Relaxed surfaces of Ba2Pd12Bi7 (P-3)

Miller indices refer to the conventional cell with roughly a = 10.7 Å, c = 4.9 Å. A slab's termination, or an adsorbate's site, needn't be the most stable one. Unless it was free, the lattice is the bulk crystal's, which may come from another functional.

A (02-21) slab (8 Ba, 28 Bi and 48 Pd atoms), relaxed in r2SCAN+rVV10 with the first 36 atoms held:
84
Lattice="10.5501 0 0 -5.2751 13.1864 0 0 0 29.5165" pbc="T T F"
Pd 7.962 2.087 12.1
Pd -1.953 8.783 12.165
Pd 1.978 8.752 12.196
Pd 0.025 10.73 12.493
Bi -2.575 11.491 12.641
Ba 5.275 3.774 13.18
Bi 6.933 6.899 13.186
Bi 6.318 0.231 13.264
Pd 4.269 7.533 13.294
Pd 3.594 0.881 13.356
Pd 1.681 3.072 13.773
Pd 6.281 9.606 13.834
Ba 0 0.179 13.949
Bi -1.043 3.722 13.864
Bi 3.617 10.24 13.943
Bi 2.575 5.648 14.488
Pd -0.025 6.409 14.635
Pd -1.978 8.387 14.932
Pd 7.863 1.865 15.029
Pd 1.953 8.357 14.964
Bi 0 10.284 15.211
Pd 7.962 5.515 15.394
Pd -1.953 12.21 15.459
Pd 1.978 12.18 15.49
Pd 5.3 0.972 15.787
Bi 2.7 1.733 15.935
Ba 5.275 7.202 16.474
Bi -3.617 10.327 16.48
Bi 6.318 3.659 16.558
Pd 4.269 10.961 16.588
Pd 3.594 4.308 16.65
Pd 1.681 6.5 17.067
Pd -4.269 13.034 17.128
Bi 8.892 0.482 17.237
Ba 0 3.606 17.243
Bi -1.043 7.15 17.158
Bi 0.144 3.117 7.691
Bi -2.742 12.412 8.031
Pd 0.086 0.456 8.278
Pd 2.5 1.979 8.633
Pd 3.124 11.969 8.981
Pd 1.543 4.63 9.322
Bi -1.585 8.202 9.339
Bi 6.719 4.357 9.374
Pd -1.082 5.485 9.401
Pd 8.781 2.664 9.506
Ba 5.683 0.643 9.691
Pd 1.219 7.333 9.721
Pd 4.099 4.08 9.897
Bi 1.226 10.142 9.901
Pd -1.522 10.916 10.046
Bi 3.929 6.809 10.403
Pd 6.873 6.859 10.428
Ba 5.431 10.023 10.402
Pd -3.451 12.984 10.576
Bi 9.619 0.407 10.706
Bi 2.52 2.356 11.285
Pd 0.075 3.505 11.374
Pd 8.186 4.817 11.749
Pd 2.636 11.653 11.775
Pd 2.278 5.276 11.853
Bi -0.117 6.733 11.945
Bi 2.524 9.086 17.633
Pd -0.161 9.712 18.046
Pd 1.88 11.711 18.232
Pd -1.93 11.758 18.321
Pd -2.917 8.533 18.363
Bi 5.483 0.698 18.504
Pd 3.518 2.561 18.704
Pd 8.044 5.514 18.733
Pd 7.45 2.717 18.786
Pd 5.405 4.879 18.952
Bi 2.732 5.185 19.215
Pd 9.881 1.376 19.524
Pd 3.955 7.552 19.541
Bi 1.944 0.66 19.686
Ba 5.161 10.876 19.769
Pd 1.138 3.307 20.226
Pd 2.142 9.523 20.204
Bi 6.496 7.175 20.387
Bi 0.072 11.262 20.441
Pd -2.176 9.831 20.455
Ba -0.117 7.31 20.568
Bi -1.495 3.76 20.715
